Relaxed point defects in Sr3SiO (Pnma)

Each is one defect in a periodic cell, named by the atoms that it adds and removes. Nearby atoms may have rearranged, and its site needn't be the most stable one. Unless it was free, the lattice is the bulk crystal's, which may come from another functional.

As in place of one Si atom (AsO12Si11Sr36, charge +1), loosely relaxed in r2SCAN+rVV10:
60
Lattice="-7.0991 0 7.1025 -7.0991 10.0459 0 -7.0991 -10.0459 -7.1025" pbc="T T T"
Sr -12.218 -4.705 -5.557
Sr -12.252 -0.306 -5.509
Sr -8.677 -4.737 -5.122
Sr -15.784 -0.292 -5.127
Sr -10.609 -7.534 -4.002
Sr -10.573 2.507 -3.949
Si -14.046 -2.504 -3.587
Si -6.946 -2.529 -3.593
O -10.643 0.007 -3.567
O -10.648 -10.029 -3.537
Si -7.25 -7.529 -3.514
O -10.658 -5.036 -3.545
Sr -10.697 -2.516 -3.147
Sr -12.641 -5.276 -1.987
Sr -5.524 -5.306 -1.975
Sr -12.619 0.284 -1.988
Sr -5.512 0.3 -1.99
Sr -9.071 -5.316 -1.584
Sr -16.154 0.298 -1.592
Sr -9.053 0.29 -1.579
Sr -9.079 4.741 -1.573
Sr -14.254 -2.51 -0.411
Sr -7.147 -2.521 -0.417
Sr -7.166 7.53 -0.407
Si -3.677 2.519 -0.051
O -14.189 -10.035 -0.002
As -10.818 -7.535 -0.047
O -14.194 -5.033 0
Si -17.59 -2.473 0.034
Si -10.5 -2.54 0.039
O -14.21 0.007 -0.002
O -7.092 -0.011 -0.01
Si -10.782 2.499 -0.049
O -14.217 5.001 0.003
O -7.099 5.018 -0.004
Si -10.507 7.541 0.039
Sr -14.167 -7.537 0.396
Sr -14.066 2.503 0.412
Sr -7.031 2.503 0.404
Sr -12.239 -4.714 1.579
Sr -12.22 -0.31 1.571
Sr -5.128 -0.3 1.567
Sr -12.207 5.326 1.557
Sr -15.752 -0.315 1.996
Sr -8.668 -0.289 1.975
Sr -15.746 5.341 2.002
Sr -8.665 5.331 1.98
Sr -10.578 2.511 3.142
O -10.645 -0.01 3.539
O -17.753 5.002 3.529
O -10.648 5.025 3.542
Si -14.032 7.547 3.507
Si -14.363 2.512 3.569
Si -7.214 2.52 3.599
Sr -10.695 -2.521 3.967
Sr -10.691 7.531 3.952
Sr -5.534 0.263 5.11
Sr -12.626 4.728 5.118
Sr -9.069 0.286 5.512
Sr -9.08 4.741 5.515

As in place of one Si atom (AsO12Si11Sr36, charge +1), relaxed in HSE06:
60
Lattice="-7.0991 0 7.1025 -7.0991 10.0459 0 -7.0991 -10.0459 -7.1025" pbc="T T T"
Sr -12.211 -4.702 -5.554
Sr -12.242 -0.324 -5.519
Sr -8.669 -4.732 -5.121
Sr -15.784 -0.295 -5.128
Sr -10.618 -7.533 -4.006
Sr -10.573 2.513 -3.939
Si -14.036 -2.499 -3.593
Si -6.937 -2.532 -3.592
O -10.644 0.009 -3.569
O -10.649 -10.03 -3.541
Si -7.263 -7.536 -3.517
O -10.652 -5.036 -3.542
Sr -10.692 -2.516 -3.142
Sr -12.651 -5.283 -2.005
Sr -5.53 -5.316 -1.987
Sr -12.614 0.291 -1.984
Sr -5.519 0.3 -1.991
Sr -9.071 -5.325 -1.574
Sr -16.162 0.304 -1.584
Sr -9.064 0.299 -1.571
Sr -9.079 4.72 -1.559
Sr -14.267 -2.508 -0.41
Sr -7.156 -2.51 -0.415
Sr -7.171 7.531 -0.419
Si -3.687 2.519 -0.057
O -14.186 -10.037 -0.003
As -10.831 -7.535 -0.045
O -14.189 -5.033 -0.004
Si -10.496 -2.552 0.031
Si -17.592 -2.474 0.037
O -14.208 0.012 0.001
O -7.099 -0.002 -0.008
Si -10.786 2.505 -0.045
O -14.209 5.008 0.002
O -7.093 5.025 -0.003
Si -10.492 7.535 0.03
Sr -14.17 -7.538 0.389
Sr -14.054 2.51 0.417
Sr -7.022 2.513 0.41
Sr -12.232 -4.7 1.579
Sr -12.207 -0.321 1.563
Sr -5.128 -0.313 1.557
Sr -12.202 5.34 1.561
Sr -15.748 -0.322 2.002
Sr -8.671 -0.3 1.978
Sr -15.733 5.348 2.006
Sr -8.655 5.326 1.986
Sr -10.574 2.511 3.134
O -10.646 -0.006 3.543
O -17.744 5.009 3.533
O -10.644 5.024 3.546
Si -14.032 7.545 3.513
Si -14.37 2.51 3.567
Si -7.224 2.514 3.599
Sr -10.697 -2.514 3.964
Sr -10.698 7.531 3.959
Sr -5.537 0.264 5.103
Sr -12.639 4.724 5.103
Sr -9.073 0.299 5.521
Sr -9.085 4.73 5.525

As in place of one Si atom (AsO12Si11Sr36, atomic moments summing to 0.2 μB), relaxed in HSE06:
60
Lattice="-7.0991 0 7.1025 -7.0991 10.0459 0 -7.0991 -10.0459 -7.1025" pbc="T T T"
Sr -12.22 -4.715 -5.543
Sr -12.247 -0.307 -5.515
Sr -8.681 -4.72 -5.152
Sr -15.788 -0.295 -5.148
Sr -10.598 -7.527 -4.003
Sr -10.56 2.517 -3.946
Si -14.043 -2.498 -3.598
Si -6.947 -2.531 -3.598
O -10.636 0.014 -3.576
O -10.641 -10.025 -3.547
Si -7.245 -7.529 -3.525
O -10.645 -5.029 -3.549
Sr -10.699 -2.511 -3.156
Sr -12.627 -5.295 -1.992
Sr -12.597 0.305 -1.982
Sr -5.499 0.311 -1.984
Sr -12.602 4.722 -1.976
Sr -9.047 -5.304 -1.601
Sr -16.143 0.289 -1.6
Sr -9.045 0.29 -1.588
Sr -9.059 4.736 -1.583
Sr -14.232 -2.504 -0.417
Sr -7.123 -2.506 -0.418
Sr -7.139 7.537 -0.418
As -10.806 -7.531 -0.064
Si -10.769 2.507 -0.058
Si -3.663 2.526 -0.062
O -14.18 -10.032 -0.009
O -14.182 -5.027 -0.011
Si -17.6 -2.473 0.033
Si -10.504 -2.549 0.027
O -14.199 0.015 -0.006
O -7.089 0.002 -0.014
O -14.202 5.014 -0.007
O -7.086 5.03 -0.011
Si -10.506 7.536 0.029
Sr -14.191 -7.532 0.378
Sr -14.078 2.515 0.403
Sr -7.044 2.516 0.396
Sr -12.24 -4.713 1.587
Sr -12.21 -0.303 1.569
Sr -5.129 -0.292 1.563
Sr -12.209 5.326 1.569
Sr -8.643 -4.689 1.979
Sr -15.755 -0.325 1.979
Sr -8.674 -0.296 1.96
Sr -8.663 5.332 1.959
Sr -10.562 2.518 3.137
O -10.639 -5.033 3.525
O -10.639 -0.001 3.537
O -10.636 5.031 3.541
Si -14.038 7.549 3.506
Si -14.349 2.511 3.56
Si -7.207 2.516 3.587
Sr -10.702 7.537 3.944
Sr -10.701 -2.51 3.951
Sr -5.519 0.277 5.109
Sr -12.615 4.717 5.115
Sr -9.057 0.289 5.506
Sr -9.063 4.745 5.503

P in place of one Si atom (O12PSi11Sr36, charge +1), relaxed in r2SCAN+rVV10:
60
Lattice="-7.0991 0 7.1025 -7.0991 10.0459 0 -7.0991 -10.0459 -7.1025" pbc="T T T"
Sr -12.218 -4.704 -5.549
Sr -12.235 -0.323 -5.525
Sr -8.666 -4.741 -5.118
Sr -15.777 -0.284 -5.118
Sr -10.628 -7.53 -4.018
Sr -10.576 2.512 -4.005
Si -14.035 -2.505 -3.595
Si -6.932 -2.533 -3.596
O -10.64 0.014 -3.58
O -10.643 -10.018 -3.528
Si -7.27 -7.535 -3.515
O -10.649 -5.039 -3.535
Sr -10.691 -2.519 -3.14
Sr -12.642 -5.298 -1.998
Sr -5.531 -5.322 -1.995
Sr -12.62 0.291 -1.996
Sr -5.514 0.292 -1.989
Sr -9.066 0.307 -1.578
Sr -9.086 4.715 -1.566
Sr -9.099 -5.365 -1.543
Sr -16.187 0.345 -1.547
Sr -14.269 -2.503 -0.418
Sr -7.166 -2.517 -0.427
Sr -7.175 7.535 -0.409
P -10.873 -7.533 -0.059
Si -3.691 2.517 -0.058
O -14.182 -10.03 0.002
O -14.184 -5.03 -0.003
Si -10.497 -2.551 0.034
Si -17.589 -2.476 0.039
O -14.211 0.017 0.001
O -7.096 -0.005 -0.012
Si -10.787 2.499 -0.036
O -14.213 4.999 0.001
O -7.095 5.023 -0.009
Si -10.5 7.538 0.032
Sr -14.145 -7.533 0.392
Sr -14.034 2.509 0.424
Sr -7.028 2.511 0.405
Sr -12.228 -4.704 1.572
Sr -12.206 -0.321 1.564
Sr -5.13 -0.311 1.567
Sr -12.2 5.338 1.566
Sr -15.737 -0.338 2.005
Sr -8.668 -0.291 1.974
Sr -8.66 5.318 1.977
Sr -15.728 5.354 2.007
Sr -10.577 2.516 3.146
O -10.642 -0.006 3.542
O -17.744 4.999 3.52
O -10.639 5.032 3.549
Si -14.03 7.551 3.515
Si -14.373 2.508 3.568
Si -7.221 2.512 3.596
Sr -10.694 -2.517 3.962
Sr -10.684 7.543 3.964
Sr -5.531 0.276 5.112
Sr -12.631 4.733 5.106
Sr -9.069 0.292 5.525
Sr -9.079 4.732 5.532

P in place of one Si atom (O12PSi11Sr36, charge +1), relaxed in HSE06:
60
Lattice="-7.0991 0 7.1025 -7.0991 10.0459 0 -7.0991 -10.0459 -7.1025" pbc="T T T"
Sr -12.21 -4.697 -5.555
Sr -12.233 -0.333 -5.528
Sr -8.659 -4.739 -5.108
Sr -15.772 -0.288 -5.112
Sr -10.629 -7.532 -4.026
Sr -10.577 2.515 -4.008
Si -14.026 -2.506 -3.6
Si -6.921 -2.535 -3.6
O -10.64 0.015 -3.578
O -10.646 -10.02 -3.531
Si -7.279 -7.536 -3.514
O -10.651 -5.043 -3.535
Sr -10.689 -2.522 -3.135
Sr -12.652 -5.297 -2.005
Sr -5.538 -5.321 -1.999
Sr -12.625 0.295 -2.001
Sr -5.521 0.294 -1.997
Sr -9.072 0.315 -1.57
Sr -9.088 4.706 -1.557
Sr -9.104 -5.37 -1.537
Sr -16.193 0.35 -1.544
Sr -14.278 -2.503 -0.424
Sr -7.174 -2.515 -0.433
Sr -7.185 7.533 -0.416
P -10.883 -7.533 -0.062
Si -3.698 2.517 -0.064
O -14.182 -10.034 0
O -14.185 -5.032 -0.003
Si -10.49 -2.554 0.033
Si -17.584 -2.472 0.042
O -14.21 0.02 0.003
O -7.098 -0.004 -0.013
Si -10.788 2.501 -0.036
O -14.212 5.002 0.003
O -7.092 5.025 -0.007
Si -10.491 7.538 0.031
Sr -14.137 -7.536 0.391
Sr -14.021 2.511 0.432
Sr -7.018 2.513 0.411
Sr -12.222 -4.696 1.567
Sr -12.198 -0.33 1.559
Sr -5.127 -0.323 1.558
Sr -12.192 5.35 1.559
Sr -15.732 -0.338 2.012
Sr -8.666 -0.295 1.978
Sr -8.651 5.32 1.986
Sr -15.719 5.358 2.015
Sr -10.577 2.514 3.142
O -10.643 -0.007 3.543
O -17.741 5.003 3.523
O -10.639 5.03 3.549
Si -14.023 7.55 3.514
Si -14.379 2.509 3.568
Si -7.229 2.512 3.598
Sr -10.695 -2.515 3.968
Sr -10.685 7.541 3.971
Sr -5.538 0.276 5.103
Sr -12.64 4.731 5.099
Sr -9.074 0.302 5.53
Sr -9.086 4.722 5.537

P in place of one Si atom (O12PSi11Sr36, atomic moments summing to 0.2 μB), relaxed in HSE06:
60
Lattice="-7.0991 0 7.1025 -7.0991 10.0459 0 -7.0991 -10.0459 -7.1025" pbc="T T T"
Sr -12.218 -4.706 -5.544
Sr -12.236 -0.318 -5.526
Sr -8.667 -4.727 -5.136
Sr -15.778 -0.288 -5.131
Sr -10.611 -7.528 -4.021
Sr -10.561 2.518 -4.014
Si -14.032 -2.5 -3.607
Si -6.93 -2.532 -3.605
O -10.633 0.019 -3.587
O -10.639 -10.018 -3.537
Si -7.26 -7.531 -3.522
O -10.642 -5.037 -3.542
Sr -10.695 -2.517 -3.149
Sr -12.627 -5.31 -1.992
Sr -12.606 0.308 -1.997
Sr -5.502 0.306 -1.989
Sr -12.612 4.717 -1.991
Sr -9.082 -5.355 -1.561
Sr -16.177 0.341 -1.559
Sr -9.055 0.308 -1.588
Sr -9.068 4.721 -1.582
Sr -14.244 -2.499 -0.43
Sr -7.142 -2.51 -0.436
Sr -7.154 7.537 -0.418
P -10.866 -7.527 -0.086
Si -3.672 2.525 -0.069
O -14.178 -10.031 -0.007
O -14.177 -5.027 -0.01
Si -10.496 -2.551 0.031
Si -17.589 -2.472 0.04
O -14.201 0.022 -0.005
O -7.091 0 -0.019
Si -10.773 2.507 -0.049
O -14.204 5.007 -0.005
O -7.086 5.03 -0.014
Si -10.502 7.54 0.029
Sr -14.162 -7.533 0.384
Sr -14.041 2.515 0.418
Sr -7.038 2.516 0.396
Sr -12.228 -4.702 1.573
Sr -12.201 -0.314 1.562
Sr -5.13 -0.305 1.563
Sr -12.198 5.343 1.567
Sr -8.625 -4.675 1.99
Sr -15.735 -0.342 1.993
Sr -8.669 -0.292 1.961
Sr -8.66 5.328 1.962
Sr -10.566 2.518 3.144
O -10.637 -0.004 3.536
O -17.733 5.005 3.514
O -10.632 5.035 3.544
Si -14.029 7.555 3.508
Si -14.357 2.511 3.563
Si -7.213 2.515 3.586
Sr -10.696 -2.513 3.954
Sr -10.689 7.545 3.956
Sr -5.521 0.29 5.111
Sr -12.619 4.726 5.109
Sr -9.06 0.29 5.514
Sr -9.064 4.74 5.514

Y in place of one Sr atom (O12Si12Sr35Y, charge +1), loosely relaxed in r2SCAN+rVV10:
60
Lattice="-7.0991 0 7.1025 -7.0991 10.0459 0 -7.0991 -10.0459 -7.1025" pbc="T T T"
Sr -12.218 -4.705 -5.539
Sr -12.214 -0.297 -5.511
Sr -8.68 -4.796 -5.135
Sr -15.783 -0.239 -5.131
Sr -10.608 -7.537 -3.979
Sr -10.575 2.509 -3.948
Si -7.202 -7.544 -3.685
O -10.641 -5.045 -3.551
Si -6.951 -2.552 -3.606
Si -14.053 -2.487 -3.585
O -10.642 -0.008 -3.555
O -17.729 0.017 -3.543
O -10.642 5.022 -3.548
Sr -10.681 -2.525 -3.149
Sr -12.627 -5.307 -1.996
Sr -5.532 -5.314 -1.987
Sr -12.619 0.274 -1.988
Sr -5.515 0.283 -1.99
Sr -9.105 -5.318 -1.551
Sr -16.188 0.288 -1.553
Sr -9.074 0.303 -1.569
Sr -9.08 4.729 -1.559
Sr -14.282 -2.527 -0.4
Sr -7.179 -2.514 -0.43
Sr -7.175 7.549 -0.395
Si -10.924 -7.54 -0.06
Si -10.821 2.508 -0.067
O -14.185 -9.782 0.029
O -14.195 -5.292 0.029
Si -17.589 -2.509 0.048
Si -10.512 -2.534 0.028
O -14.207 -0.019 -0.013
O -7.098 -0.001 -0.006
Si -3.686 2.51 -0.036
O -14.215 4.998 -0.013
O -7.095 5.056 0
Si -10.475 7.558 0.049
Sr -14.095 2.498 0.449
Sr -7.017 2.518 0.405
Y -13.992 -7.536 0.461
Sr -12.212 -4.726 1.595
Sr -12.223 -0.333 1.576
Sr -5.138 -0.32 1.584
Sr -12.214 5.351 1.553
Sr -15.762 -0.316 1.995
Sr -8.675 -0.291 1.978
Sr -15.756 5.33 1.996
Sr -8.666 5.323 1.987
Sr -10.638 2.515 3.092
O -10.648 0.006 3.54
O -10.653 5.021 3.537
Si -14.048 7.543 3.535
Si -14.345 2.514 3.595
Si -7.252 2.512 3.593
Sr -10.676 -2.504 3.982
Sr -10.662 7.529 3.967
Sr -5.522 0.283 5.096
Sr -12.623 4.758 5.116
Sr -9.068 0.356 5.517
Sr -9.082 4.673 5.519

Y in place of one Sr atom (O12Si12Sr35Y, charge -1), loosely relaxed in r2SCAN+rVV10:
60
Lattice="-7.0991 0 7.1025 -7.0991 10.0459 0 -7.0991 -10.0459 -7.1025" pbc="T T T"
Sr -12.246 -4.727 -5.493
Sr -12.238 -0.259 -5.488
Sr -8.701 -4.775 -5.163
Sr -15.799 -0.239 -5.147
Sr -10.562 -7.536 -3.972
Sr -10.607 2.511 -3.948
Si -7.177 -7.548 -3.663
O -10.634 -5.042 -3.556
Si -14.074 -2.486 -3.59
Si -6.966 -2.548 -3.607
O -10.634 -10.03 -3.546
O -10.643 -0.009 -3.55
O -10.642 5.022 -3.544
Sr -10.707 -2.524 -3.157
Sr -12.598 -5.358 -1.965
Sr -12.602 0.294 -1.965
Sr -5.495 0.299 -1.965
Sr -12.601 4.7 -1.955
Sr -9.07 -5.304 -1.592
Sr -16.168 0.26 -1.574
Sr -9.048 0.296 -1.592
Sr -9.045 4.733 -1.593
Sr -14.233 -2.52 -0.407
Sr -7.143 -2.514 -0.425
Sr -7.13 7.55 -0.377
Si -10.886 -7.542 -0.073
Si -10.778 2.513 -0.055
O -14.19 -9.803 0.025
O -14.2 -5.265 0.022
O -7.112 -5.041 -0.011
Si -10.537 -2.537 0.035
O -14.207 -0.012 -0.006
O -7.09 -0.001 -0.002
Si -3.64 2.516 -0.044
O -7.086 5.053 0.004
Si -17.614 -2.511 0.056
Si -10.509 7.55 0.051
Y -14.087 -7.536 0.424
Sr -14.133 2.507 0.436
Sr -7.063 2.517 0.4
Sr -12.236 -4.769 1.62
Sr -12.245 -0.302 1.6
Sr -5.156 -0.301 1.609
Sr -12.243 5.319 1.592
Sr -8.705 -0.293 1.946
Sr -8.695 5.329 1.95
Sr -8.687 -4.72 1.962
Sr -15.784 -0.325 1.982
Sr -10.626 2.515 3.125
O -10.646 0.002 3.545
O -10.651 5.026 3.54
Si -14.071 7.545 3.537
Si -14.319 2.512 3.591
Si -7.244 2.506 3.588
Sr -10.698 -2.51 3.959
Sr -10.679 7.534 3.953
Sr -5.501 0.33 5.122
Sr -12.594 4.74 5.146
Sr -9.047 0.328 5.498
Sr -9.047 4.702 5.479

Y in place of one Sr atom (O12Si12Sr35Y, atomic moments summing to 0.3 μB), relaxed in r2SCAN+rVV10:
60
Lattice="-7.0991 0 7.1025 -7.0991 10.0459 0 -7.0991 -10.0459 -7.1025" pbc="T T T"
Sr -12.228 -4.715 -5.521
Sr -12.219 -0.287 -5.504
Sr -8.689 -4.792 -5.145
Sr -15.793 -0.229 -5.137
Sr -10.589 -7.535 -3.975
Sr -10.607 2.51 -3.95
Si -7.189 -7.547 -3.678
O -10.639 -5.043 -3.55
Si -14.063 -2.489 -3.59
Si -6.957 -2.545 -3.609
O -10.642 -0.009 -3.554
O -10.636 -10.027 -3.543
Sr -10.689 -2.524 -3.154
Sr -12.617 -5.346 -1.982
Sr -12.61 0.285 -1.977
Sr -5.502 0.294 -1.969
Sr -12.617 4.714 -1.977
Sr -9.086 -5.326 -1.565
Sr -16.181 0.29 -1.56
Sr -9.064 0.304 -1.578
Sr -9.064 4.726 -1.576
Sr -14.26 -2.522 -0.401
Sr -7.166 -2.515 -0.429
Sr -7.163 7.548 -0.39
Si -10.916 -7.536 -0.058
Si -10.794 2.51 -0.052
O -14.186 -9.799 0.032
O -14.195 -5.271 0.03
Si -17.599 -2.513 0.047
Si -10.521 -2.536 0.031
O -14.205 -0.018 -0.01
O -7.096 -0.002 -0.003
Si -3.672 2.516 -0.037
O -14.206 5.003 -0.011
O -7.09 5.057 -0.001
Si -10.489 7.554 0.05
Y -14.05 -7.535 0.425
Sr -14.123 2.501 0.428
Sr -7.033 2.518 0.398
Sr -12.218 -4.736 1.603
Sr -12.229 -0.325 1.584
Sr -5.142 -0.312 1.588
Sr -12.22 5.339 1.573
Sr -8.666 -4.727 1.98
Sr -15.773 -0.31 1.985
Sr -8.688 -0.286 1.967
Sr -8.677 5.319 1.97
Sr -10.634 2.516 3.122
O -10.647 0.002 3.547
O -10.645 5.026 3.545
Si -14.057 7.546 3.534
Si -14.333 2.509 3.596
Si -7.25 2.509 3.582
O -17.74 5.023 3.554
Sr -10.682 -2.509 3.973
Sr -10.671 7.536 3.957
Sr -5.514 0.315 5.113
Sr -12.611 4.746 5.126
Sr -9.056 0.356 5.515
Sr -9.063 4.662 5.512

Y in place of one Sr atom (O12Si12Sr35Y, charge +1), relaxed in HSE06:
60
Lattice="-7.0991 0 7.1025 -7.0991 10.0459 0 -7.0991 -10.0459 -7.1025" pbc="T T T"
Sr -12.215 -4.689 -5.546
Sr -12.203 -0.31 -5.511
Sr -8.677 -4.795 -5.124
Sr -15.788 -0.24 -5.126
Sr -10.619 -7.539 -3.98
Sr -10.582 2.515 -3.951
Si -7.196 -7.544 -3.719
Si -6.937 -2.553 -3.613
Si -14.048 -2.488 -3.587
O -10.637 -0.002 -3.552
O -10.642 -10.033 -3.547
O -10.646 -5.046 -3.55
O -10.638 5.025 -3.546
Sr -10.679 -2.524 -3.147
Sr -12.638 -5.325 -2.002
Sr -5.542 -5.321 -2.001
Sr -12.625 0.272 -1.995
Sr -5.517 0.286 -1.985
Sr -16.199 0.3 -1.553
Sr -9.074 0.317 -1.563
Sr -9.08 4.717 -1.555
Sr -9.109 -5.33 -1.544
Sr -14.291 -2.518 -0.408
Sr -7.187 -2.512 -0.431
Sr -7.188 7.543 -0.399
Si -10.829 2.511 -0.068
O -14.181 -9.778 0.041
Si -10.949 -7.537 -0.046
O -14.189 -5.297 0.039
Si -17.577 -2.508 0.046
Si -10.508 -2.537 0.027
O -14.21 -0.01 -0.014
O -7.102 -0.002 -0.004
Si -3.697 2.516 -0.026
O -14.21 5.002 -0.012
O -7.093 5.052 0.001
Si -10.471 7.551 0.049
Y -13.999 -7.539 0.445
Sr -7.008 2.515 0.406
Sr -14.084 2.505 0.453
Sr -12.2 -4.719 1.596
Sr -12.218 -0.345 1.565
Sr -5.132 -0.336 1.564
Sr -12.206 5.365 1.553
Sr -15.756 -0.322 2.002
Sr -8.672 -0.297 1.987
Sr -15.744 5.337 2.005
Sr -8.656 5.327 1.996
Sr -10.634 2.514 3.095
O -10.651 0.005 3.542
O -10.648 5.019 3.541
Si -14.036 7.549 3.531
Si -14.354 2.512 3.589
Si -7.255 2.513 3.587
Sr -10.668 -2.503 3.99
Sr -10.665 7.527 3.97
Sr -5.527 0.299 5.099
Sr -12.631 4.756 5.108
Sr -9.067 0.371 5.526
Sr -9.08 4.648 5.527

Y in place of one Sr atom (O12Si12Sr35Y, atomic moments summing to 0.3 μB), relaxed in HSE06:
60
Lattice="-7.0991 0 7.1025 -7.0991 10.0459 0 -7.0991 -10.0459 -7.1025" pbc="T T T"
Sr -12.222 -4.707 -5.525
Sr -12.216 -0.291 -5.505
Sr -8.682 -4.786 -5.138
Sr -15.791 -0.239 -5.133
Sr -10.597 -7.536 -3.987
Sr -10.6 2.513 -3.959
Si -7.183 -7.547 -3.704
O -10.638 -5.044 -3.551
Si -14.057 -2.489 -3.591
Si -6.946 -2.55 -3.614
O -10.639 -0.005 -3.552
O -10.637 -10.03 -3.545
O -10.639 5.023 -3.547
Sr -10.693 -2.524 -3.146
Sr -12.621 -5.351 -1.987
Sr -12.615 0.283 -1.983
Sr -5.506 0.294 -1.975
Sr -12.625 4.715 -1.984
Sr -9.096 -5.328 -1.554
Sr -16.19 0.295 -1.553
Sr -9.064 0.315 -1.575
Sr -9.065 4.717 -1.571
Sr -14.265 -2.517 -0.407
Sr -7.176 -2.513 -0.431
Sr -7.173 7.544 -0.396
Si -10.94 -7.534 -0.06
Si -10.806 2.512 -0.061
O -14.188 -9.787 0.035
O -14.194 -5.284 0.033
Si -10.517 -2.537 0.032
O -14.206 -0.01 -0.01
O -7.097 -0.003 -0.003
Si -3.668 2.516 -0.035
O -14.206 5.004 -0.01
O -7.088 5.052 0.003
Si -10.484 7.549 0.049
Si -17.589 -2.51 0.05
Y -14.042 -7.537 0.429
Sr -14.106 2.506 0.446
Sr -7.022 2.515 0.408
Sr -12.212 -4.732 1.601
Sr -12.227 -0.335 1.577
Sr -5.14 -0.323 1.583
Sr -12.216 5.35 1.567
Sr -8.658 -4.719 1.988
Sr -15.767 -0.315 1.992
Sr -8.684 -0.292 1.973
Sr -8.672 5.322 1.976
Sr -10.63 2.515 3.114
O -10.652 0.001 3.542
O -10.648 5.024 3.543
Si -14.049 7.546 3.533
Si -14.339 2.512 3.593
Si -7.256 2.512 3.599
Sr -10.68 -2.509 3.978
Sr -10.676 7.533 3.963
Sr -5.517 0.32 5.109
Sr -12.618 4.748 5.122
Sr -9.063 0.36 5.515
Sr -9.071 4.657 5.514

Y in place of one Sr atom (O12Si12Sr35Y, charge -1), relaxed in HSE06:
60
Lattice="-7.0991 0 7.1025 -7.0991 10.0459 0 -7.0991 -10.0459 -7.1025" pbc="T T T"
Sr -12.239 -4.716 -5.506
Sr -12.226 -0.27 -5.499
Sr -8.697 -4.773 -5.155
Sr -15.801 -0.244 -5.14
Sr -10.561 -7.539 -3.975
Sr -10.601 2.513 -3.956
Si -7.164 -7.547 -3.695
O -10.638 -5.043 -3.555
Si -14.069 -2.489 -3.594
Si -6.957 -2.546 -3.613
O -10.641 -0.006 -3.551
O -10.641 -10.032 -3.547
Sr -10.709 -2.523 -3.15
Sr -12.603 -5.374 -1.964
Sr -12.606 0.296 -1.971
Sr -5.492 0.302 -1.959
Sr -12.606 4.701 -1.964
Sr -9.079 -5.321 -1.579
Sr -16.182 0.28 -1.563
Sr -9.057 0.305 -1.586
Sr -9.05 4.728 -1.593
Sr -14.233 -2.521 -0.408
Sr -7.147 -2.515 -0.431
Sr -7.142 7.55 -0.391
Si -10.92 -7.531 -0.061
Si -10.781 2.514 -0.053
O -14.193 -9.795 0.034
O -14.199 -5.272 0.03
Si -10.53 -2.536 0.041
O -14.207 -0.013 -0.01
O -7.096 -0.003 -0.003
Si -3.64 2.518 -0.04
O -14.207 5.004 -0.01
O -7.088 5.053 0.003
Si -17.606 -2.515 0.056
Si -10.501 7.546 0.057
Y -14.09 -7.536 0.421
Sr -14.145 2.503 0.43
Sr -7.049 2.515 0.407
Sr -12.227 -4.752 1.611
Sr -12.24 -0.317 1.586
Sr -5.151 -0.309 1.594
Sr -12.231 5.333 1.582
Sr -8.675 -4.717 1.968
Sr -15.783 -0.32 1.977
Sr -8.698 -0.297 1.959
Sr -8.688 5.333 1.958
Sr -10.618 2.517 3.126
O -10.653 0 3.542
O -10.65 5.029 3.543
Si -14.06 7.544 3.534
Si -14.322 2.51 3.599
Si -7.248 2.509 3.595
O -17.74 5.023 3.553
Sr -10.695 -2.512 3.971
Sr -10.684 7.537 3.962
Sr -5.503 0.337 5.127
Sr -12.6 4.737 5.143
Sr -9.051 0.33 5.499
Sr -9.052 4.683 5.489
